Relaxed point defects in TlCa2Cl5 (Cmcm)

Each is one defect in a periodic cell, named by the atoms that it adds and removes. Nearby atoms may have rearranged, and its site needn't be the most stable one. Unless it was free, the lattice is the bulk crystal's, which may come from another functional.

Cl in place of one Ca atom (Ca11Cl31Tl6, charge -4, atomic moments summing to 0.3 μB), relaxed in r2SCAN+rVV10:
48
Lattice="-8.1626 -6.2362 0 8.1626 -6.2362 0 0 0 13.4539" pbc="T T T"
Cl 2.823 -8.095 0.486
Cl -0.195 -10.384 0.623
Cl 0.009 -1.904 0.554
Ca 5.457 -7.969 0.708
Ca -5.432 -7.9 0.815
Cl -2.8 -8.076 0.942
Cl 5.125 -5.497 1.642
Cl -5.392 -5.35 1.638
Cl 0.192 -5.297 1.869
Tl -2.521 -5.825 2.982
Tl 0 -11.769 3.158
Tl 2.519 -6.458 3.172
Cl -2.737 -2.635 3.332
Cl 2.545 -2.602 3.379
Cl 0.329 -8.872 3.643
Cl 5.437 -5.504 5.09
Cl -0.067 -5.568 5.217
Cl -5.379 -5.431 5.196
Ca -5.448 -8.002 5.883
Ca 5.46 -8.041 5.879
Ca 0.028 -8.087 6.087
Cl -2.709 -8.24 6.172
Cl 2.762 -8.205 6.383
Cl -0.002 -1.968 6.355
Cl 2.668 -4.277 7.028
Cl -2.683 -4.192 7.213
Cl 0.017 -10.556 7.291
Ca 5.398 -4.395 7.553
Ca -0.012 -4.455 7.659
Ca -5.366 -4.39 7.739
Cl 5.404 -6.944 8.339
Cl -5.36 -6.965 8.386
Cl 0.074 -6.985 8.522
Cl 4.54 -3.748 9.939
Tl -0.004 -0.594 9.919
Cl 3.201 -9.537 10.175
Cl 0.323 -3.661 10.194
Tl 2.761 -6.447 10.355
Cl -0.203 -10.233 10.82
Tl -2.587 -6.988 10.828
Cl 5.624 -6.673 11.807
Cl -5.712 -6.625 11.855
Cl 0.259 -6.938 12.008
Ca 1.979 -10.291 12.578
Ca -2.44 -10.182 12.552
Ca 0.074 -4.463 12.824
Cl 2.8 -4.043 12.921
Cl -2.619 -4.271 13.133

Cl in place of one Tl atom (Ca12Cl31Tl5, charge -2), loosely relaxed in r2SCAN+rVV10:
48
Lattice="-8.1626 -6.2362 0 8.1626 -6.2362 0 0 0 13.4539" pbc="T T T"
Cl -2.764 -8.062 0.227
Cl -0.077 -1.835 0.153
Cl 2.679 -8.182 0.494
Ca -0.071 -8.066 0.802
Ca 5.437 -8.026 0.836
Ca -5.586 -8.033 1.187
Cl -0.108 -5.507 1.595
Cl 5.446 -5.511 1.651
Cl -5.385 -5.432 1.667
Cl -0.138 -8.813 3.362
Cl -3.943 -8.723 3.367
Tl -2.717 -5.85 3.357
Tl 2.684 -5.245 3.364
Cl -2.857 -2.714 3.361
Cl 1.001 -2.517 3.357
Cl -0.116 -5.505 5.126
Cl 5.446 -5.514 5.072
Cl -5.378 -5.43 5.057
Ca -5.592 -8.03 5.534
Ca -0.076 -8.064 5.92
Ca 5.429 -8.029 5.889
Cl 2.673 -8.183 6.227
Cl -2.767 -8.058 6.511
Cl -0.084 -1.837 6.559
Cl 2.66 -4.192 6.962
Cl -0.064 -10.438 7.38
Cl -2.751 -4.164 7.416
Ca -5.489 -4.386 7.511
Ca -0.018 -4.358 7.538
Ca 5.35 -4.358 7.479
Cl -5.512 -6.937 8.304
Cl 0.027 -6.889 8.397
Cl 5.304 -6.877 8.378
Cl -3.039 -9.786 10.088
Cl 2.664 -9.704 10.088
Tl -2.891 -6.765 10.068
Tl 2.681 -6.581 10.093
Cl 0.302 -3.517 10.087
Tl 0.044 -0.48 10.102
Cl 0.019 -6.891 11.778
Cl 5.305 -6.876 11.801
Cl -5.498 -6.937 11.869
Ca -0.016 -4.36 12.637
Ca -5.483 -4.388 12.666
Ca 5.353 -4.356 12.697
Cl -0.061 -10.439 12.793
Cl -2.747 -4.163 12.77
Cl 2.663 -4.193 13.207

Cl in place of one Tl atom (Ca12Cl31Tl5, charge -1, atomic moments summing to 0.8 μB), loosely relaxed in r2SCAN+rVV10:
48
Lattice="-8.1626 -6.2362 0 8.1626 -6.2362 0 0 0 13.4539" pbc="T T T"
Cl -2.778 -8.1 0.093
Cl 2.648 -8.15 0.467
Cl -0.042 -1.881 0.453
Ca -0.122 -8.076 0.787
Ca 5.418 -7.99 0.788
Ca -5.423 -8.082 1.106
Cl -0.424 -5.519 1.628
Cl 5.241 -5.485 1.66
Cl -5.233 -5.438 1.672
Cl 0.254 -8.735 3.362
Cl -3.515 -8.108 3.365
Tl 2.526 -5.986 3.361
Tl -2.827 -5.503 3.359
Cl 1.703 -3.049 3.36
Cl -2.892 -2.69 3.361
Cl -0.426 -5.518 5.093
Cl 5.24 -5.484 5.063
Cl -5.231 -5.436 5.051
Ca -5.425 -8.08 5.615
Ca -0.124 -8.074 5.935
Ca 5.416 -7.99 5.935
Cl 2.646 -8.147 6.256
Cl -0.044 -1.881 6.264
Cl -2.781 -8.099 6.637
Cl 2.612 -4.22 7.08
Cl -0.084 -10.479 7.273
Ca -5.513 -4.359 7.528
Ca 5.323 -4.41 7.518
Ca -0.064 -4.294 7.536
Cl -2.789 -4.11 7.452
Cl -5.565 -6.925 8.27
Cl 5.395 -6.912 8.404
Cl 0.026 -6.84 8.374
Cl -3.043 -9.801 10.088
Cl 2.563 -9.683 10.088
Tl -2.909 -6.781 10.076
Tl 2.651 -6.55 10.09
Cl 0.141 -3.415 10.088
Tl 0.034 -0.359 10.095
Cl 5.393 -6.911 11.774
Cl 0.024 -6.842 11.802
Cl -5.557 -6.927 11.906
Ca -5.509 -4.362 12.648
Ca -0.064 -4.297 12.64
Ca 5.324 -4.408 12.659
Cl -2.787 -4.111 12.728
Cl -0.082 -10.482 12.902
Cl 2.612 -4.221 13.095

Ca in place of one Cl atom (Ca13Cl29Tl6, charge +1), loosely relaxed in r2SCAN+rVV10:
48
Lattice="-8.1626 -6.2362 0 8.1626 -6.2362 0 0 0 13.4539" pbc="T T T"
Cl -0.022 -1.923 0.339
Cl -2.794 -8.152 0.401
Ca -5.518 -8.087 0.777
Ca 5.504 -8.009 0.807
Cl 2.69 -8.295 0.866
Ca -0.099 -8.075 0.872
Cl -5.445 -5.51 1.615
Cl -0.121 -5.487 1.643
Cl 5.278 -5.472 1.649
Tl 2.517 -5.681 3.349
Tl -0.351 -11.486 3.377
Ca 2.658 -9.681 3.362
Tl -2.387 -6.813 3.363
Cl -2.835 -2.853 3.359
Cl 2.792 -2.678 3.362
Cl -5.417 -5.516 5.104
Cl -0.109 -5.484 5.08
Cl 5.255 -5.467 5.076
Ca -0.1 -8.07 5.845
Cl 2.687 -8.293 5.852
Ca -5.518 -8.09 5.949
Ca 5.498 -8.004 5.914
Cl -2.792 -8.144 6.332
Cl -0.026 -1.927 6.353
Cl -0.05 -10.511 7.12
Cl 2.657 -4.253 7.266
Cl -2.798 -4.172 7.289
Ca -0.075 -4.416 7.553
Ca 5.387 -4.379 7.561
Ca -5.502 -4.326 7.611
Cl 0.048 -6.993 8.323
Cl -5.479 -6.867 8.385
Cl 5.297 -6.919 8.363
Cl -2.756 -9.687 10.088
Cl 2.588 -9.532 10.082
Tl -2.721 -6.653 10.084
Tl 2.637 -6.407 10.086
Cl -0.016 -3.517 10.09
Tl -0.08 -0.484 10.118
Cl 0.051 -6.997 11.849
Cl -5.458 -6.87 11.791
Cl 5.281 -6.923 11.812
Ca -0.075 -4.427 12.622
Ca 5.384 -4.381 12.616
Ca -5.498 -4.323 12.557
Cl 2.655 -4.262 12.933
Cl -2.797 -4.177 12.89
Cl -0.049 -10.507 13.025

Ca in place of one Cl atom (Ca13Cl29Tl6, charge +3), relaxed in r2SCAN+rVV10:
48
Lattice="-8.1626 -6.2362 0 8.1626 -6.2362 0 0 0 13.4539" pbc="T T T"
Cl 2.713 -8.034 0.251
Cl -2.69 -8.055 0.402
Cl 0.002 -1.85 0.416
Ca -5.431 -7.969 0.692
Ca 5.434 -7.945 0.681
Ca 0.025 -8.014 0.801
Cl -5.602 -5.406 1.534
Cl 5.564 -5.391 1.554
Cl 0.038 -5.528 1.751
Tl -2.982 -5.645 3.104
Tl -0.01 -12.383 3.24
Cl 0.054 -9.185 3.19
Tl 3 -5.727 3.195
Cl 2.755 -2.682 3.213
Cl -2.855 -2.599 3.223
Cl -5.575 -5.498 4.947
Cl 5.589 -5.47 4.988
Ca -0.009 -8.364 5.682
Ca -5.429 -8.051 5.764
Ca 5.417 -8.027 5.796
Cl -2.687 -8.215 6.092
Cl 2.673 -8.211 6.114
Cl -0.009 -2.01 6.06
Cl -2.635 -4.311 6.996
Cl 2.626 -4.316 7.016
Ca -5.334 -4.423 7.349
Ca 5.314 -4.399 7.398
Cl -0.007 -10.414 7.546
Ca -0.002 -4.166 7.689
Cl -0.012 -6.872 8.051
Cl -5.41 -6.938 8.264
Cl 5.418 -6.922 8.294
Cl 2.694 -9.556 9.938
Ca 0.014 -8.883 9.925
Cl -2.677 -9.495 9.964
Tl -2.959 -6.234 10.013
Tl 0.028 -0.486 10.042
Tl 2.985 -6.316 10.106
Cl -0.074 -3.435 10.208
Cl -5.418 -6.811 11.674
Cl -0.041 -6.828 11.675
Cl 5.494 -6.766 11.68
Cl 0.007 -10.254 12.403
Ca -5.385 -4.29 12.585
Ca 5.405 -4.25 12.61
Ca 0.006 -4.33 12.774
Cl 2.724 -4.179 12.821
Cl -2.713 -4.205 12.916

Ca in place of one Cl atom (Ca13Cl29Tl6, charge -1, atomic moments summing to 0.7 μB), loosely relaxed in r2SCAN+rVV10:
48
Lattice="-8.1626 -6.2362 0 8.1626 -6.2362 0 0 0 13.4539" pbc="T T T"
Cl 2.738 -8.137 0.139
Cl -0.044 -1.965 0.505
Cl -2.751 -8.369 0.664
Ca -5.526 -8.074 0.834
Ca 0.033 -8.077 0.757
Ca 5.414 -8.135 0.836
Cl 0.219 -5.476 1.546
Cl -5.204 -5.607 1.639
Cl 5.317 -5.559 1.562
Ca -2.554 -9.782 3.364
Tl 0.5 -9.83 3.364
Tl 2.28 -7.149 3.364
Tl -2.026 -6.264 3.364
Cl 2.932 -2.881 3.364
Cl -2.938 -2.766 3.364
Cl -5.204 -5.607 5.089
Cl 5.317 -5.559 5.166
Cl 0.218 -5.475 5.182
Ca -5.526 -8.074 5.894
Ca 5.414 -8.135 5.893
Ca 0.033 -8.076 5.971
Cl -2.751 -8.369 6.064
Cl -0.044 -1.964 6.224
Cl 2.738 -8.137 6.588
Cl -2.7 -4.246 7.336
Cl 2.73 -4.194 7.42
Cl -0.013 -10.431 7.528
Ca -5.443 -4.482 7.473
Ca 0.014 -4.356 7.602
Ca 5.427 -4.409 7.642
Cl -5.439 -6.996 8.375
Cl -0.154 -6.904 8.413
Cl 5.5 -6.948 8.396
Cl 2.851 -9.901 10.091
Cl -2.776 -9.55 10.091
Tl 2.728 -6.885 10.092
Tl -2.814 -6.409 10.091
Cl -0.042 -3.348 10.091
Tl 0.05 -0.274 10.091
Cl -5.439 -6.997 11.807
Cl -0.155 -6.904 11.77
Cl 5.501 -6.948 11.787
Ca 5.427 -4.41 12.54
Ca 0.014 -4.355 12.581
Cl -0.013 -10.432 12.654
Ca -5.443 -4.482 12.708
Cl -2.7 -4.246 12.846
Cl 2.73 -4.195 12.761

Ca in place of one Cl atom (Ca13Cl29Tl6, charge -3), loosely relaxed in r2SCAN+rVV10:
48
Lattice="-8.1626 -6.2362 0 8.1626 -6.2362 0 0 0 13.4539" pbc="T T T"
Cl 0.066 -1.863 0.412
Cl 2.685 -8.285 0.632
Ca -0.151 -7.947 0.715
Ca -5.38 -8.077 0.803
Ca 5.562 -7.907 1.134
Cl -5.266 -5.53 1.536
Cl -0.252 -5.365 1.548
Cl 4.608 -5.455 1.596
Tl 7.413 -5.781 3.336
Ca 2.107 -9.881 3.36
Tl -0.883 -9.171 3.376
Tl 1.87 -6.362 3.366
Cl -3.315 -3.067 3.364
Cl 2.587 -2.583 3.358
Cl 4.63 -5.47 5.102
Cl -5.252 -5.517 5.193
Cl -0.254 -5.349 5.177
Ca 5.554 -7.919 5.598
Ca -5.376 -8.067 5.909
Ca -0.142 -7.926 6.026
Cl 2.694 -8.271 6.116
Cl 0.065 -1.849 6.287
Cl -2.787 -7.942 6.878
Ca 5.496 -4.369 7.348
Cl -2.729 -4.011 7.304
Ca -5.413 -4.276 7.62
Ca -0.041 -4.235 7.58
Cl 2.694 -4.041 7.558
Cl 0.025 -10.239 7.756
Cl 5.481 -6.891 8.216
Cl -5.59 -6.799 8.417
Cl 0.18 -6.722 8.459
Cl -2.829 -9.961 10.078
Cl 2.96 -9.464 10.094
Tl -2.773 -6.94 10.079
Tl 2.899 -6.32 10.083
Cl -0.143 -3.278 10.089
Tl -0.148 -0.183 10.093
Cl 0.19 -6.752 11.73
Cl -5.58 -6.794 11.755
Cl 5.472 -6.903 11.955
Cl 0.018 -10.261 12.443
Ca -5.413 -4.277 12.567
Ca -0.049 -4.259 12.592
Cl 2.684 -4.038 12.585
Ca 5.479 -4.374 12.797
Cl -2.731 -4.015 12.888
Cl -2.788 -7.956 13.307

Ca in place of one Cl atom (Ca13Cl29Tl6, charge +2, atomic moments summing to 0.3 μB), loosely relaxed in r2SCAN+rVV10:
48
Lattice="-8.1626 -6.2362 0 8.1626 -6.2362 0 0 0 13.4539" pbc="T T T"
Cl 2.671 -8.112 0.348
Cl -2.741 -8.155 0.427
Cl -0.023 -1.837 0.411
Ca 5.406 -7.903 0.645
Ca -5.457 -8.01 0.685
Ca -0.035 -8.066 0.819
Cl 5.63 -5.336 1.43
Cl -5.686 -5.457 1.54
Cl 0.03 -5.571 1.798
Tl -3.002 -5.595 3.009
Tl 3.077 -5.691 3.119
Cl -0.011 -9.179 3.244
Cl 2.78 -2.693 3.193
Cl -2.835 -2.536 3.201
Tl -0.092 -12.358 3.267
Cl -5.573 -5.528 4.916
Cl 5.559 -5.416 5.091
Ca -5.422 -8.083 5.733
Ca -0.056 -8.387 5.751
Ca 5.391 -8.001 5.791
Cl -0.017 -2.023 5.919
Cl -2.728 -8.286 6.181
Cl 2.652 -8.248 6.159
Cl 2.551 -4.377 6.804
Cl -2.633 -4.313 6.916
Ca -5.338 -4.498 7.337
Cl 0.032 -10.371 7.648
Ca 5.2 -4.436 7.644
Ca -0.007 -4.064 7.682
Cl -0.126 -6.751 7.961
Cl -5.483 -7.027 8.247
Cl 5.571 -7.035 8.288
Cl -2.335 -9.211 9.946
Ca 0.419 -8.591 9.931
Tl 2.95 -6.113 9.912
Cl 2.885 -9.848 9.952
Tl -2.944 -6.179 9.951
Tl 0.031 -0.452 10.141
Cl -0.033 -3.453 10.246
Cl 5.433 -6.84 11.646
Cl -5.366 -6.877 11.689
Cl -0.255 -6.776 11.807
Cl 0.039 -10.213 12.338
Ca 5.345 -4.256 12.373
Ca -5.383 -4.345 12.608
Ca -0.007 -4.329 12.825
Cl 2.697 -4.268 12.974
Cl -2.726 -4.243 13.086

Ca in place of one Cl atom (Ca13Cl29Tl6, charge -2, atomic moments summing to 0.3 μB), loosely relaxed in r2SCAN+rVV10:
48
Lattice="-8.1626 -6.2362 0 8.1626 -6.2362 0 0 0 13.4539" pbc="T T T"
Cl 0.03 -1.862 0.419
Ca -0.139 -7.933 0.649
Cl 2.703 -8.287 0.666
Ca -5.421 -8.068 0.818
Ca 5.521 -7.952 0.998
Cl -0.246 -5.365 1.539
Cl -5.381 -5.514 1.564
Cl 4.767 -5.47 1.608
Tl 7.437 -5.775 3.32
Ca 2.319 -9.742 3.354
Tl -0.565 -9.155 3.39
Tl 1.866 -6.26 3.365
Cl -3.141 -3.007 3.361
Cl 2.715 -2.642 3.362
Cl 4.773 -5.488 5.09
Cl -5.37 -5.501 5.159
Cl -0.248 -5.35 5.187
Ca 5.513 -7.961 5.729
Ca -5.416 -8.056 5.9
Cl 2.699 -8.281 6.066
Ca -0.14 -7.906 6.103
Cl 0.029 -1.845 6.278
Cl -2.808 -7.978 6.768
Cl -2.764 -4.059 7.33
Ca 5.443 -4.368 7.41
Cl 2.669 -4.076 7.489
Ca -5.457 -4.294 7.617
Ca -0.057 -4.23 7.596
Cl -0.013 -10.26 7.722
Cl 5.445 -6.896 8.272
Cl -5.582 -6.819 8.407
Cl 0.156 -6.716 8.489
Cl -2.88 -9.89 10.074
Cl 2.88 -9.475 10.092
Tl -2.801 -6.874 10.08
Tl 2.862 -6.323 10.084
Cl -0.137 -3.253 10.09
Tl -0.121 -0.185 10.093
Cl 0.159 -6.749 11.706
Cl -5.568 -6.82 11.769
Cl 5.44 -6.909 11.896
Cl -0.022 -10.282 12.476
Ca -5.459 -4.298 12.565
Ca -0.067 -4.256 12.577
Ca 5.426 -4.374 12.728
Cl 2.661 -4.076 12.662
Cl -2.768 -4.065 12.86
Cl -2.806 -8.001 13.436

Ca in place of one Tl atom (Ca13Cl30Tl5, charge +1), relaxed in r2SCAN+rVV10:
48
Lattice="-8.1626 -6.2362 0 8.1626 -6.2362 0 0 0 13.4539" pbc="T T T"
Cl 0 -1.988 0.387
Cl -2.732 -8.247 0.613
Cl 2.733 -8.247 0.612
Ca 0.001 -8.128 0.736
Ca -5.462 -8.08 0.763
Ca 5.462 -8.08 0.764
Cl -5.92 -5.554 1.639
Cl 5.921 -5.553 1.639
Cl 0.001 -5.602 1.658
Ca 0 -11.812 3.324
Cl 0 -9.103 3.327
Tl -2.66 -5.699 3.315
Tl 2.66 -5.7 3.318
Cl -2.449 -2.674 3.334
Cl 2.45 -2.674 3.334
Cl 0 -5.592 4.996
Cl -5.934 -5.54 5.025
Cl 5.934 -5.539 5.025
Ca -5.464 -8.068 5.902
Ca 0 -8.119 5.915
Ca 5.464 -8.068 5.902
Cl -2.733 -8.233 6.041
Cl 2.734 -8.233 6.041
Cl 0 -1.973 6.306
Cl 2.742 -4.35 7.009
Cl -2.741 -4.35 7.01
Cl 0 -10.372 7.523
Ca -5.443 -4.355 7.521
Ca 0.001 -4.431 7.488
Ca 5.443 -4.355 7.521
Cl -5.374 -6.909 8.332
Cl 0 -6.942 8.335
Cl 5.374 -6.909 8.332
Tl 0 -0.477 10.034
Cl -2.938 -9.675 10.062
Cl 2.938 -9.675 10.063
Tl -2.72 -6.587 10.059
Tl 2.72 -6.587 10.06
Cl 0.001 -3.541 10.055
Cl -5.384 -6.926 11.786
Cl 0 -6.946 11.774
Cl 5.385 -6.927 11.786
Cl 0 -10.39 12.597
Ca -5.445 -4.375 12.596
Ca 0.001 -4.429 12.621
Ca 5.446 -4.375 12.595
Cl -2.742 -4.363 13.116
Cl 2.743 -4.363 13.115

Tl in place of one Cl atom (Ca12Cl29Tl7, charge +2), loosely relaxed in r2SCAN+rVV10:
48
Lattice="-8.1626 -6.2362 0 8.1626 -6.2362 0 0 0 13.4539" pbc="T T T"
Cl 2.72 -8.111 0.443
Cl -2.717 -8.114 0.454
Cl 0.002 -1.936 0.505
Ca -5.421 -8.062 0.831
Ca 0.003 -8.05 0.797
Ca 5.425 -8.061 0.831
Cl -5.436 -5.523 1.68
Cl 0.004 -5.522 1.688
Cl 5.438 -5.523 1.679
Cl 0.005 -9.348 3.12
Tl 0.001 -12.421 3.286
Tl -2.769 -5.759 3.355
Tl 2.772 -5.764 3.359
Cl -2.768 -2.712 3.39
Cl 2.763 -2.715 3.39
Cl -5.449 -5.465 5.07
Cl 5.451 -5.462 5.071
Cl 0 -5.777 5.297
Ca 0 -8.413 5.534
Ca -5.353 -8.002 5.917
Ca 5.353 -7.999 5.919
Cl 0 -1.839 6.15
Cl -2.584 -8.133 6.427
Cl 2.584 -8.133 6.425
Cl 0 -10.593 7.259
Cl -2.705 -4.191 7.28
Cl 2.707 -4.192 7.28
Ca 0.001 -4.178 7.436
Ca -5.395 -4.408 7.523
Ca 5.395 -4.407 7.525
Cl -5.422 -6.921 8.408
Cl 5.421 -6.92 8.411
Tl 0.003 -8.115 9.152
Cl -2.489 -9.652 10.096
Cl 2.495 -9.654 10.095
Cl 0.001 -3.65 10.058
Tl 0.001 -0.504 10.094
Tl -3.011 -6.458 10.27
Tl 3.012 -6.462 10.279
Cl -5.481 -6.889 11.81
Cl -0.003 -6.886 11.79
Cl 5.487 -6.887 11.81
Ca -5.47 -4.35 12.726
Ca 0.002 -4.351 12.689
Ca 5.474 -4.349 12.727
Cl 0.002 -10.443 12.84
Cl 2.743 -4.218 12.848
Cl -2.74 -4.218 12.851

Tl in place of one Cl atom (Ca12Cl29Tl7, charge +4), relaxed in r2SCAN+rVV10:
48
Lattice="-8.1626 -6.2362 0 8.1626 -6.2362 0 0 0 13.4539" pbc="T T T"
Cl -2.745 -8.062 0.242
Cl 2.742 -8.061 0.24
Ca -5.416 -8.207 0.83
Ca 5.413 -8.204 0.826
Cl -0.002 -2.066 0.781
Ca -0.002 -8.017 0.858
Cl -5.302 -5.632 1.585
Cl 5.3 -5.631 1.586
Cl 0 -5.506 1.72
Tl -0.002 -11.936 2.669
Tl -2.679 -6.017 3.276
Tl 2.678 -6.016 3.278
Cl -3.109 -2.959 3.278
Cl 3.108 -2.958 3.283
Cl 0 -8.907 3.457
Cl -0.001 -5.339 5.048
Cl -5.229 -5.569 5.322
Cl 5.231 -5.571 5.324
Cl 0 -1.97 5.586
Ca -5.348 -8.222 5.715
Ca 5.347 -8.226 5.709
Ca 0 -7.786 5.9
Tl 0.001 -11.524 5.971
Cl -2.664 -8.273 6.492
Cl 2.665 -8.272 6.492
Ca 0.001 -4.264 7.458
Cl -2.633 -3.98 7.6
Cl 2.634 -3.982 7.6
Ca -5.211 -4.384 7.809
Ca 5.212 -4.384 7.809
Cl -6.409 -6.787 8.332
Cl 6.413 -6.785 8.333
Cl 0 -6.773 8.418
Cl -2.054 -9.765 10.142
Cl 2.052 -9.765 10.141
Cl -0.001 -3.444 10.144
Tl -2.55 -6.794 10.219
Tl 2.548 -6.795 10.221
Tl -0.001 -0.884 10.258
Cl -6.078 -6.909 11.698
Cl 6.073 -6.91 11.697
Cl -0.002 -6.894 11.782
Ca -5.501 -4.339 12.657
Ca 5.499 -4.34 12.657
Cl -2.752 -4.216 12.675
Cl 2.749 -4.216 12.675
Ca -0.002 -4.407 12.774
Cl -0.001 -10.562 13.337

Tl in place of one Cl atom (Ca12Cl29Tl7, charge -2), loosely relaxed in r2SCAN+rVV10:
48
Lattice="-8.1626 -6.2362 0 8.1626 -6.2362 0 0 0 13.4539" pbc="T T T"
Cl -2.726 -8.176 0.495
Cl 2.727 -8.175 0.493
Cl 0.001 -2.034 0.71
Ca -5.461 -7.96 0.8
Ca 5.463 -7.961 0.801
Ca 0.001 -8.139 0.86
Cl -5.506 -5.417 1.633
Cl 5.507 -5.419 1.635
Cl 0.001 -5.616 1.696
Tl -2.798 -5.661 3.317
Tl 2.799 -5.659 3.317
Cl 0.001 -8.935 3.441
Cl -2.783 -2.591 3.378
Cl 2.783 -2.59 3.378
Tl 0.001 -11.943 3.598
Cl -5.333 -5.383 5.124
Cl 5.336 -5.384 5.122
Cl 0 -5.624 5.179
Ca -5.434 -7.926 5.937
Ca 5.434 -7.926 5.937
Ca 0.001 -8.115 6.068
Cl 0 -1.966 6.066
Cl -2.737 -8.142 6.16
Cl 2.737 -8.142 6.162
Cl 0.002 -10.747 6.749
Cl -2.68 -4.192 7.037
Cl 2.681 -4.192 7.037
Ca 0.001 -4.328 7.552
Ca -5.418 -4.223 7.795
Ca 5.422 -4.223 7.792
Cl -5.491 -6.847 8.368
Cl 5.491 -6.847 8.368
Tl 0.005 -9.025 9.271
Tl -2.328 -6.972 9.701
Tl 2.336 -6.975 9.712
Tl 0.001 -12.395 10.018
Cl 0.005 -3.645 10.11
Cl -4.19 -3.669 10.161
Cl 4.191 -3.671 10.16
Cl -5.565 -6.897 11.824
Cl 5.567 -6.897 11.825
Cl -0.001 -6.974 11.851
Ca -5.358 -4.335 12.488
Ca 5.361 -4.335 12.491
Ca 0.001 -4.398 12.687
Cl 0.002 -10.498 12.976
Cl -2.683 -4.284 13.296
Cl 2.685 -4.284 13.295

Tl in place of one Cl atom (Ca12Cl29Tl7, charge -4), relaxed in r2SCAN+rVV10:
48
Lattice="-8.1626 -6.2362 0 8.1626 -6.2362 0 0 0 13.4539" pbc="T T T"
Cl -0.001 -1.914 0.34
Cl -2.713 -8.252 0.53
Cl 2.712 -8.252 0.525
Ca -5.476 -8.019 0.9
Ca 0 -8.011 0.864
Ca 5.474 -8.019 0.898
Cl -5.256 -5.477 1.623
Cl 5.254 -5.478 1.623
Cl 0.001 -5.385 1.557
Cl 0 -8.942 3.292
Tl -2.567 -6.109 3.327
Tl 2.567 -6.116 3.328
Cl -2.853 -2.707 3.393
Cl 2.851 -2.708 3.394
Tl 0 -12.06 3.859
Cl -0.001 -6.036 5.103
Cl -4.704 -5.506 5.058
Cl 4.702 -5.505 5.06
Cl -0.001 -2.785 5.398
Ca -0.001 -8.625 5.999
Cl -2.759 -8.315 6.026
Cl 2.758 -8.315 6.025
Ca -5.754 -7.795 6.022
Ca 5.754 -7.794 6.022
Tl -0.001 -11.681 6.755
Ca -0.001 -4.637 7.394
Ca -5.333 -4.393 7.484
Ca 5.332 -4.393 7.486
Cl -2.592 -3.986 7.485
Cl 2.59 -3.985 7.489
Cl -0.001 -7.15 8.379
Cl -4.844 -6.881 8.435
Cl 4.842 -6.882 8.436
Tl 0.001 -12.065 9.572
Cl -0.001 -3.73 9.973
Cl -2.807 -9.619 10.123
Cl 2.807 -9.619 10.122
Tl -2.6 -6.484 10.163
Tl 2.599 -6.486 10.165
Cl -5.258 -6.957 11.86
Cl -0.002 -6.966 11.877
Cl 5.26 -6.956 11.859
Ca -0.001 -4.328 12.536
Ca -5.497 -4.431 12.597
Ca 5.495 -4.429 12.599
Cl -2.717 -4.168 12.883
Cl 2.716 -4.168 12.883
Cl -0.001 -10.468 13.179

Tl in place of one Cl atom (Ca12Cl29Tl7, charge +1, atomic moments summing to 0.3 μB), loosely relaxed in r2SCAN+rVV10:
48
Lattice="-8.1626 -6.2362 0 8.1626 -6.2362 0 0 0 13.4539" pbc="T T T"
Cl -2.716 -8.113 0.51
Cl 2.718 -8.104 0.477
Cl 0 -1.859 0.541
Ca -5.43 -7.996 0.815
Ca 0.003 -7.996 0.834
Ca 5.43 -7.991 0.816
Cl -5.49 -5.454 1.656
Cl 0.005 -5.465 1.707
Cl 5.487 -5.448 1.653
Cl 0.012 -9.156 3.258
Tl -2.761 -5.764 3.313
Tl 2.763 -5.773 3.315
Tl -0.003 -12.242 3.356
Cl -2.744 -2.706 3.356
Cl 2.728 -2.717 3.353
Cl -5.418 -5.548 5.051
Cl 5.411 -5.544 5.056
Cl 0.003 -5.656 5.202
Ca 0 -8.234 5.738
Ca -5.429 -8.082 5.913
Ca 5.421 -8.076 5.918
Cl -0.004 -2.001 6.248
Cl -2.678 -8.195 6.294
Cl 2.674 -8.193 6.316
Cl -0.004 -10.66 7.039
Cl -2.711 -4.286 7.235
Cl 2.708 -4.282 7.25
Ca -5.412 -4.433 7.493
Ca 5.407 -4.424 7.496
Ca -0.001 -4.402 7.576
Cl -5.432 -6.944 8.389
Cl 5.436 -6.936 8.394
Tl 0.009 -8.781 9.573
Cl 3.065 -9.674 10.06
Cl -3.018 -9.646 10.06
Tl 2.867 -6.481 10.077
Tl -2.85 -6.434 10.062
Cl -0.013 -3.507 10.107
Tl 0.009 -0.376 10.109
Cl -5.438 -6.853 11.799
Cl -0.016 -6.803 11.844
Cl 5.451 -6.843 11.798
Ca -5.42 -4.319 12.666
Ca 0.001 -4.279 12.71
Ca 5.425 -4.307 12.664
Cl 0.002 -10.365 12.841
Cl -2.714 -4.196 12.976
Cl 2.717 -4.195 12.956

Tl in place of one Cl atom (Ca12Cl29Tl7, charge +3, atomic moments summing to 0.8 μB), relaxed in r2SCAN+rVV10:
48
Lattice="-8.1626 -6.2362 0 8.1626 -6.2362 0 0 0 13.4539" pbc="T T T"
Cl -2.714 -8.134 0.31
Cl 2.713 -8.134 0.307
Cl -0.001 -1.96 0.526
Ca -5.405 -8.159 0.784
Ca 5.403 -8.158 0.783
Ca -0.001 -8.059 0.862
Cl -5.323 -5.603 1.626
Cl 5.32 -5.603 1.626
Cl 0 -5.51 1.69
Tl -0.001 -11.963 2.763
Tl -2.681 -5.893 3.284
Tl 2.68 -5.894 3.286
Cl -3.008 -2.843 3.3
Cl 3.007 -2.844 3.301
Cl 0 -8.922 3.467
Cl -0.001 -5.314 5.087
Cl -5.32 -5.502 5.202
Cl 5.321 -5.502 5.201
Cl 0 -1.958 5.578
Ca -5.348 -8.135 5.784
Ca 5.348 -8.135 5.783
Ca 0 -7.774 5.904
Tl 0 -11.629 6.245
Cl -2.661 -8.264 6.501
Cl 2.661 -8.264 6.5
Cl -2.643 -4.106 7.433
Cl 2.643 -4.107 7.432
Ca 0 -4.209 7.545
Ca -5.21 -4.435 7.746
Ca 5.209 -4.436 7.746
Cl -6.222 -6.875 8.254
Cl 6.222 -6.875 8.254
Cl 0 -6.766 8.413
Cl -2.152 -9.8 10.119
Cl 2.15 -9.801 10.119
Tl -2.575 -6.804 10.218
Tl 2.573 -6.805 10.224
Cl 0 -3.376 10.169
Tl 0 -0.68 10.51
Cl -5.625 -6.968 11.686
Cl 5.624 -6.967 11.686
Cl -0.002 -6.946 11.793
Ca -5.473 -4.402 12.654
Ca -0.001 -4.418 12.712
Ca 5.472 -4.401 12.653
Cl -2.741 -4.279 12.789
Cl 2.74 -4.279 12.789
Cl -0.001 -10.621 13.258
